Relaxed surfaces of Cs5Nb12O32 (P2/m)

Miller indices refer to the conventional cell with roughly a = 9.5 Å, b = 3.8 Å, c = 22.5 Å, beta = 95.0°. A slab's termination, or an adsorbate's site, needn't be the most stable one. Unless it was free, the lattice is the bulk crystal's, which may come from another functional.

A (001) slab (10 Cs, 24 Nb and 64 O atoms), relaxed in r2SCAN:
98
Lattice="7.6462 0 0 0 9.6032 0 0 0 38.4788" pbc="T T F"
Cs 0 0.683 8.407
O 1.872 3.557 9.898
O 5.774 3.557 9.898
O 1.833 7.907 9.902
O 5.813 7.907 9.902
Cs 3.823 5.737 10.141
Cs 0 5.711 10.382
O 1.891 0.919 10.513
O 5.755 0.919 10.513
Nb 1.916 2.633 11.392
Nb 5.731 2.633 11.392
Nb 1.913 8.806 11.417
Nb 5.733 8.806 11.417
O 0 2.379 11.959
O 3.823 2.374 11.953
O 0 9.077 11.974
O 3.823 9.065 11.951
O 1.919 4.32 12.634
O 5.727 4.32 12.634
O 1.918 7.12 12.632
O 5.728 7.12 12.632
O 1.914 0.923 13.184
O 5.733 0.923 13.184
Nb 0 0.936 13.747
Nb 3.823 0.937 13.751
Nb 1.915 5.715 13.833
Nb 5.731 5.715 13.833
O 0 5.731 14.319
O 3.823 5.732 14.336
O 0 2.377 14.851
O 3.823 2.372 14.857
O 0 9.104 14.865
O 3.823 9.099 14.86
O 1.912 4.286 15.583
O 5.734 4.286 15.583
O 1.911 7.176 15.58
O 5.735 7.176 15.58
Nb 0 3.98 16.177
Nb 3.823 3.983 16.181
Nb 0 7.486 16.159
Nb 3.823 7.484 16.159
O 0 5.732 17.032
O 3.823 5.733 17.039
O 0 2.995 17.61
O 3.823 2.996 17.613
O 0 8.435 17.621
O 3.823 8.438 17.618
Cs 1.912 0.958 18.921
Cs 5.734 0.958 18.921
Cs 1.911 6.047 19.558
Cs 5.735 6.047 19.558
O 0 4.009 20.865
O 3.823 4.011 20.868
O 0 8.171 20.861
O 3.823 8.174 20.858
O 0 1.273 21.44
O 3.823 1.274 21.447
Nb 0 3.023 22.297
Nb 3.823 3.026 22.302
Nb 0 9.124 22.32
Nb 3.823 9.123 22.32
O 1.911 2.72 22.895
O 5.735 2.72 22.895
O 1.912 9.433 22.899
O 5.734 9.433 22.899
O 0 4.633 23.622
O 3.823 4.629 23.628
O 0 7.51 23.619
O 3.823 7.505 23.613
O 0 1.273 24.143
O 3.823 1.275 24.16
Nb 1.908 1.29 24.646
Nb 5.738 1.29 24.646
Nb 0 6.069 24.728
Nb 3.823 6.07 24.731
O 1.909 6.083 25.295
O 5.737 6.083 25.295
O 1.904 2.686 25.844
O 5.743 2.686 25.844
O 1.905 9.489 25.847
O 5.741 9.489 25.847
O 0 4.631 26.526
O 3.823 4.627 26.52
O 0 7.544 26.528
O 3.823 7.532 26.505
Nb 1.907 4.373 27.086
Nb 5.739 4.373 27.086
Nb 1.91 7.803 27.062
Nb 5.736 7.803 27.062
O 1.932 6.086 27.966
O 5.714 6.086 27.966
Cs 3.823 1.294 28.097
Cs 0 1.269 28.338
O 1.951 3.449 28.581
O 5.695 3.449 28.581
O 1.99 8.701 28.577
O 5.656 8.701 28.577
Cs 3.823 6.322 30.072

A (011) slab (15 Cs, 36 Nb and 96 O atoms), relaxed in r2SCAN with the first 49 atoms held:
147
Lattice="9.6032 0 0 -2.5976 22.4271 0 0 0 27.1289" pbc="T T F"
O 3.479 1.313 11.964
O 7.831 1.429 11.985
O -1.374 12.488 11.958
O 4.065 12.484 11.957
O 0.829 1.96 12.076
O 1.321 13.051 12.055
Nb 2.55 2.784 12.219
Nb 8.728 2.929 12.244
Nb -0.432 13.933 12.208
Nb 3.066 13.886 12.2
O 4.246 4.026 12.434
O 7.054 4.087 12.444
O 4.657 15.214 12.429
O 7.535 15.187 12.425
O 0.874 4.599 12.533
O 1.355 15.722 12.517
Nb 5.611 5.23 12.642
Nb 6.1 16.292 12.616
O 4.231 6.967 12.943
O 7.124 6.959 12.941
O -2.011 18.019 12.915
O 4.697 18.088 12.927
Cs 1.348 19.9 13.24
Cs 0.912 10.248 13.51
Cs 6.094 10.875 13.619
Cs 7.006 21.775 13.564
Cs 5.657 1.224 13.889
O 2.309 3.036 14.202
O 9.017 3.105 14.214
O -0.119 14.165 14.188
O 2.774 14.156 14.186
Nb 0.906 4.832 14.513
Nb 1.395 15.893 14.487
O 5.651 5.402 14.612
O 6.131 16.525 14.596
O -0.529 5.936 14.704
O 2.348 5.91 14.7
O -0.048 17.037 14.685
O 2.76 17.098 14.695
Nb 3.94 7.237 14.929
Nb 7.438 7.19 14.921
Nb -1.722 18.195 14.885
Nb 4.455 18.339 14.91
O 5.685 8.072 15.074
O 6.176 19.163 15.053
O -0.826 19.694 15.144
O 2.94 8.639 15.172
O 8.379 8.636 15.171
O 3.526 19.81 15.164
O 0.883 3.444 7.581
O 1.233 14.506 7.684
O 4.587 16.03 8.174
O 4.133 5.012 8.267
O 7.218 5.039 8.253
O 7.615 15.946 8.313
O 3.239 2.262 8.355
O 8.136 2.321 8.39
O -1.208 13.136 8.413
O 3.641 13.305 8.396
Nb 2.558 3.869 8.533
Nb 8.802 3.94 8.537
Nb -0.497 14.723 8.538
Nb 3.004 14.926 8.531
Cs 1.549 19.607 8.694
Nb 5.661 6.145 8.948
O 1.646 16.669 8.922
Nb 6.094 17.116 8.894
O 0.867 5.44 8.958
O 7.345 18.6 9.096
O 7.013 7.542 9.313
O 4.374 7.585 9.265
O 4.627 18.521 9.333
Cs 0.695 0.376 9.468
Cs 1.009 11.083 9.607
Cs 5.99 11.632 9.695
Cs 5.704 1.382 9.812
O 2.307 3.777 10.44
O -0.083 14.844 10.39
O 2.792 14.925 10.448
O 9.012 3.873 10.454
O 5.638 5.728 10.72
O 6.201 16.891 10.734
Nb 0.897 5.635 10.814
Nb 1.376 16.67 10.76
O -0.198 17.642 10.851
O 2.391 6.651 11.045
Nb -1.778 18.871 11.006
O -0.512 6.751 11.104
Nb 3.916 7.961 11.129
Nb 4.359 19.065 11.124
O -0.778 20.327 11.065
O 3.428 20.572 11.104
Nb 7.465 7.945 11.154
O 2.945 9.412 11.245
O 2.601 17.957 11.218
O 8.361 9.447 11.265
O 6.143 19.787 11.322
O 5.68 8.716 11.408
O 1.326 12.408 15.721
O 0.863 1.336 15.807
O 4.404 3.167 15.911
O 4.06 11.712 15.884
O 8.248 11.677 15.864
O 3.577 0.551 16.025
Nb 2.647 2.059 16.005
Nb -0.459 13.179 15.975
Nb 3.089 13.162 16
O 7.518 14.373 16.025
O 7.784 0.797 16.064
Nb 8.784 2.252 16.123
O 4.615 14.472 16.084
O 7.204 3.482 16.278
Nb 6.109 15.489 16.315
O 0.804 4.233 16.395
Nb 5.629 4.454 16.369
O 1.368 15.395 16.409
O 4.214 6.198 16.681
O 7.089 6.28 16.739
O 4.698 17.347 16.689
O 7.597 17.25 16.675
Cs 1.302 19.742 17.317
Cs 1.016 9.491 17.434
Cs 5.997 10.04 17.522
Cs 6.311 20.748 17.661
O 2.379 2.602 17.796
O -0.007 13.581 17.816
O 2.631 13.539 17.864
O 9.263 2.524 18.033
Nb 0.912 4.007 18.235
O 5.359 4.455 18.207
Nb 1.345 14.979 18.181
O 6.139 15.684 18.171
Cs 5.457 1.517 18.435
Nb 4.002 6.198 18.597
Nb 7.503 6.401 18.591
Nb -1.796 17.183 18.592
Nb 4.447 17.254 18.596
O 3.364 7.818 18.733
O 8.213 7.988 18.716
O -1.13 18.803 18.739
O 8.993 5.178 18.816
O 3.767 18.861 18.774
O -0.212 16.084 18.876
O 2.873 16.111 18.861
O 2.419 5.093 18.955
O 5.772 6.618 19.445
O 6.122 17.68 19.548

A (211) slab (20 Cs, 48 Nb and 128 O atoms), relaxed in r2SCAN with the first 104 atoms held:
196
Lattice="12.2754 0 0 0.3492 22.5743 0 0 0 31.1982" pbc="T T F"
Cs 1.904 10.695 12.49
Nb 12.119 18.925 12.531
O 9.146 7.247 12.669
O 1.098 14.717 12.673
Nb 10.4 3.039 12.812
Nb 0.709 5.333 12.896
Cs 8.339 11.269 12.852
O 6.802 5.906 12.979
O 11.201 12.581 12.957
Nb 4.78 14.017 13.026
O 10.657 15.351 13.093
O 6.331 20.472 13.138
O 4.512 4.089 13.234
Cs 3.436 20.209 13.225
O 5.562 12.497 13.345
O 1.153 17.561 13.312
O 1.806 3.37 13.379
Nb 7.057 18.893 13.4
O 0.545 20.3 13.388
O 6.829 8.555 13.553
O 11.733 1.86 13.651
O 10.702 18.157 13.715
O 4.501 7.013 13.835
Nb 11.937 13.897 13.831
O 1.837 6.22 13.999
Nb 2.282 16.241 13.955
O 8.369 16.877 14.046
Cs 10.243 21.964 14.135
O 11.769 4.476 14.225
Nb 5.58 5.112 14.316
O 6.025 15.133 14.272
Nb 8.2 7.456 14.439
O 3.361 14.34 14.436
O 9.435 3.196 14.556
O 8.404 19.493 14.62
O 1.033 12.798 14.717
O 7.317 1.053 14.882
Nb 0.805 2.46 14.871
O 2.3 8.857 14.925
O 6.056 17.983 14.891
Cs 4.426 1.144 15.046
O 6.709 3.792 14.959
O 3.35 17.264 15.037
O 1.531 0.881 15.132
O 9.48 6.002 15.178
Nb 3.082 7.336 15.244
O 8.936 8.772 15.313
O 1.06 15.447 15.291
Cs 11.798 10.084 15.418
Nb 7.153 16.02 15.375
Nb 9.737 18.314 15.458
O 6.764 6.637 15.597
O 10.992 14.106 15.601
Nb 8.019 2.429 15.74
Nb 10.603 4.722 15.824
Cs 5.958 10.658 15.78
O 4.421 5.295 15.907
O 8.819 11.97 15.885
Nb 2.398 13.406 15.954
O 8.276 14.741 16.021
O 3.949 19.862 16.066
O 2.131 3.478 16.162
O 11.047 16.95 16.239
Cs 1.055 19.599 16.153
O 11.7 2.759 16.307
O 3.18 11.886 16.273
Nb 4.676 18.282 16.327
O 10.439 19.689 16.316
O 4.447 7.944 16.481
O 9.352 1.25 16.578
O 8.321 17.546 16.642
O 2.12 6.402 16.763
Nb 9.556 13.287 16.759
O 11.731 5.61 16.927
Nb 12.176 15.631 16.882
O 5.987 16.266 16.974
Cs 7.862 21.353 17.063
O 9.387 3.865 17.153
Nb 3.199 4.501 17.244
O 3.643 14.522 17.199
Nb 5.818 6.845 17.367
O 0.98 13.729 17.364
O 7.054 2.586 17.484
O 6.023 18.882 17.548
O 10.927 12.188 17.645
O 4.936 0.442 17.81
Nb 10.699 1.85 17.799
O 3.674 17.373 17.819
O 4.327 3.182 17.887
O 12.194 8.246 17.853
Cs 2.045 0.533 17.973
O 0.969 16.654 17.964
O 11.425 0.27 18.06
O 7.099 5.391 18.105
Nb 0.701 6.726 18.172
O 6.555 8.161 18.241
O 10.954 14.837 18.219
Cs 9.417 9.473 18.346
Nb 4.772 15.41 18.302
Nb 7.356 17.703 18.386
O 4.383 6.026 18.525
O 8.61 13.495 18.529
Nb 5.637 1.818 18.668
Cs 3.577 10.048 18.708
O 0.816 18.027 8.269
O 10.981 15.749 8.572
Cs 5.918 19.742 8.573
O 2.525 20.451 8.742
O 10.311 18.555 9.068
O 7.576 13.843 9.201
Cs 10.699 12.952 9.389
Nb 11.736 17.089 9.366
Nb 2.053 18.909 9.408
O 6.154 16.656 9.521
O 3.545 15.528 9.94
O 8.392 20.649 9.875
O 1.266 13.419 9.969
O 9.297 6.38 10.126
O 3.755 18.29 10.133
Nb 7.166 15.203 10.204
O 6.862 4.369 10.332
O 0.881 16.262 10.349
Nb 9.497 19.431 10.52
O 6.547 7.205 10.874
O 10.536 9.073 10.869
Nb 2.05 14.689 10.87
Nb 4.673 16.807 10.919
O 1.005 19.203 10.911
Cs 0.077 0.272 10.954
O 3.337 2.136 11.123
Cs 7.026 1.577 11.157
Nb 7.81 5.54 11.208
O 8.718 15.695 11.171
Nb 10.382 7.382 11.294
O 10.925 17.512 11.268
O 2.051 5.076 11.413
O 5.84 14.903 11.524
O 10.795 20.241 11.591
O 11.786 3.934 11.841
O 4.524 9.149 11.817
O 3.42 13.522 11.817
O 9.781 1.642 11.884
O 8.448 18.492 11.906
Nb 3.084 3.627 12.017
O 8.997 4.385 12.132
O 12.036 6.789 12.147
O 5.77 17.819 12.104
Nb 5.573 7.849 12.328
O 3.519 16.192 12.423
Nb 9.642 16.701 12.512
Nb 8.114 4.042 18.686
O 1.962 4.551 18.775
Nb 12.183 12.894 18.87
O 11.986 2.924 19.094
O 5.72 13.954 19.052
O 8.759 16.357 19.066
Nb 2.397 17.116 19.181
O 9.308 2.251 19.293
O 7.975 19.1 19.314
O 2.06 7.221 19.381
O 0.957 11.594 19.382
O 5.97 16.809 19.357
O 6.961 0.501 19.607
O 11.916 5.84 19.675
O 3.43 15.667 19.786
O 6.831 3.23 19.93
Nb 7.374 13.36 19.904
O 9.038 5.047 20.027
Nb 9.945 15.202 19.99
Cs 10.73 19.165 20.042
O 2.144 18.606 20.075
Cs 5.403 20.471 20.244
O 4.475 1.54 20.287
Nb 0.808 3.936 20.279
Nb 3.431 6.054 20.329
O 7.22 11.67 20.33
O 11.209 13.537 20.325
Nb 8.259 1.311 20.679
O 4.6 4.481 20.849
O 10.893 16.373 20.866
Nb 10.59 5.539 20.994
O 1.726 2.452 21.065
O 8.459 14.362 21.073
O 4.215 7.323 21.229
O 9.364 0.093 21.323
O 1.936 5.215 21.259
O 11.602 4.087 21.678
Nb 3.427 1.834 21.79
Nb 6.02 3.654 21.833
Cs 7.057 7.79 21.809
O 10.18 6.9 21.997
O 7.445 2.187 22.13
O 2.956 0.291 22.456
Cs 11.838 1 22.625
O 6.775 4.993 22.626
O 4.665 2.716 22.929
